Relaxed point defects in YNi5Al7 (Imm2)

Each is one defect in a periodic cell, named by the atoms that it adds and removes. Nearby atoms may have rearranged, and its site needn't be the most stable one. Unless it was free, the lattice is the bulk crystal's, which may come from another functional.

One Y vacancy (Al28Ni20Y3), relaxed in r2SCAN:
51
Lattice="4.9427 0 -8.4297 4.9427 0 8.4297 -4.9427 -8.594 0" pbc="T T T"
Al 2.471 -4.297 -7.064
Ni 1.268 -6.502 -6.282
Ni 3.675 -2.092 -6.282
Al 4.943 0 -5.772
Al 0 -6.104 -4.275
Al 4.943 -2.49 -4.275
Y 2.471 -4.297 -4.22
Al 2.483 -7.268 -4.046
Al 2.46 -1.326 -4.046
Al 4.943 0 -2.885
Al 0 -4.296 -2.272
Al 4.943 -4.298 -2.272
Ni -1.222 -6.37 -2.076
Ni 1.222 -6.37 -2.076
Ni 3.707 -6.357 -2.092
Ni 1.235 -2.237 -2.092
Ni 3.721 -2.224 -2.076
Ni 6.164 -2.224 -2.076
Ni 2.531 0 -1.925
Ni 7.354 0 -1.925
Al 2.471 -4.297 -1.251
Al -2.515 -6.889 -0.073
Al 2.515 -6.889 -0.073
Al 2.428 -1.705 -0.073
Al 7.458 -1.705 -0.073
Y 4.943 0 -0.008
Al 4.943 -5.785 0.157
Al 0 -5.593 0.173
Al 4.943 -3.001 0.173
Al 0 -2.809 0.157
Al 2.471 -4.297 1.366
Al 2.492 0 1.964
Al 7.393 0 1.964
Ni -1.239 -6.532 2.128
Ni 1.239 -6.532 2.128
Ni 3.675 -6.502 2.147
Ni 1.268 -2.092 2.147
Ni 3.704 -2.062 2.128
Ni 6.181 -2.062 2.128
Ni 0 -4.288 2.297
Ni 4.943 -4.306 2.297
Al 4.943 0 3.007
Al 0 -6.074 4.164
Y 2.471 -4.297 4.209
Al 4.943 -2.52 4.164
Al 2.46 -7.268 4.384
Al 2.483 -1.326 4.384
Al 4.943 0 6.234
Ni 1.235 -6.357 6.338
Ni 3.707 -2.237 6.338
Al 2.471 -4.297 7.179

One Ni vacancy (Al28Ni19Y4), relaxed in r2SCAN:
51
Lattice="4.9427 0 -8.4297 4.9427 0 8.4297 -4.9427 -8.594 0" pbc="T T T"
Al 2.532 -4.297 -7.071
Ni 1.254 -6.503 -6.297
Ni 3.698 -2.078 -6.299
Al 0 -8.587 -5.48
Al 0 -6.12 -4.264
Al 4.943 -2.502 -4.266
Y 2.485 -4.297 -4.219
Al 2.466 -7.27 -4.056
Al 2.466 -1.324 -4.056
Al 4.943 -0.003 -2.842
Al 0 -4.297 -2.32
Al 4.943 -4.297 -2.244
Ni -1.225 -6.38 -2.065
Ni 1.225 -6.38 -2.065
Ni 3.711 -6.376 -2.101
Ni 1.225 -2.214 -2.065
Ni 3.711 -2.217 -2.101
Ni 6.174 -2.217 -2.101
Ni 2.471 0 -1.899
Ni 7.414 0 -1.899
Al 2.467 -4.297 -1.274
Al -2.485 -6.795 -0.05
Al 2.485 -6.795 -0.05
Al 2.485 -1.799 -0.05
Al 7.401 -1.799 -0.05
Y 4.943 -0.004 -0.005
Al 0 -5.624 0.155
Al 4.943 -5.612 0.172
Al 0 -2.969 0.155
Al 4.943 -2.982 0.172
Al 2.411 -4.297 1.359
Al 2.471 0 1.943
Al 7.414 0 1.943
Ni -1.245 -6.516 2.131
Ni 1.245 -6.516 2.131
Ni 3.689 -6.503 2.132
Ni 1.245 -2.078 2.131
Ni 3.689 -2.091 2.132
Ni 6.196 -2.091 2.132
Ni 0 -4.297 2.32
Al 4.943 -0.007 2.95
Al 0 -6.092 4.164
Y 2.458 -4.297 4.21
Al 4.943 -2.474 4.166
Al 2.477 -7.27 4.374
Al 2.477 -1.324 4.374
Al 0 -8.591 5.588
Ni 1.231 -6.376 6.329
Ni 3.718 -2.214 6.365
Al 2.476 -4.297 7.156
Y 0 -8.59 8.425

One Al vacancy (Al27Ni20Y4), relaxed in r2SCAN:
51
Lattice="4.9427 0 -8.4297 4.9427 0 8.4297 -4.9427 -8.594 0" pbc="T T T"
Y 4.943 0 -8.246
Al 2.471 -4.297 -7.064
Ni 1.27 -6.452 -6.33
Ni 3.673 -2.142 -6.33
Al 0 -6.109 -4.32
Al 4.943 -2.485 -4.32
Y 2.471 -4.297 -4.222
Al 2.5 -7.267 -4.049
Al 2.443 -1.326 -4.049
Al 4.943 0 -2.821
Al 0 -4.31 -2.288
Al 4.943 -4.284 -2.288
Ni -1.223 -6.393 -2.118
Ni 1.223 -6.393 -2.118
Ni 3.716 -6.366 -2.081
Ni 1.227 -2.228 -2.081
Ni 3.72 -2.201 -2.118
Ni 6.165 -2.201 -2.118
Ni 2.475 0 -1.877
Ni 7.41 0 -1.877
Al 2.471 -4.297 -1.269
Al -2.47 -6.82 -0.054
Al 2.47 -6.82 -0.054
Al 2.473 -1.773 -0.054
Al 7.413 -1.773 -0.054
Y 4.943 0 0.036
Al 4.943 -5.612 0.144
Al 0 -2.982 0.144
Al 0 -5.632 0.163
Al 4.943 -2.962 0.163
Al 2.471 -4.297 1.366
Al 2.395 0 2.04
Al 7.491 0 2.04
Ni -1.242 -6.531 2.125
Ni 1.242 -6.531 2.125
Ni 3.673 -6.452 2.099
Ni 1.27 -2.142 2.099
Ni 3.7 -2.062 2.125
Ni 6.185 -2.062 2.125
Ni 0 -4.306 2.318
Ni 4.943 -4.288 2.318
Al 4.943 0 2.973
Al 0 -6.093 4.157
Y 2.471 -4.297 4.208
Al 4.943 -2.501 4.157
Al 2.443 -7.267 4.38
Al 2.5 -1.326 4.38
Al 4.943 0 5.672
Ni 1.227 -6.366 6.349
Ni 3.716 -2.228 6.349
Al 2.471 -4.297 7.161
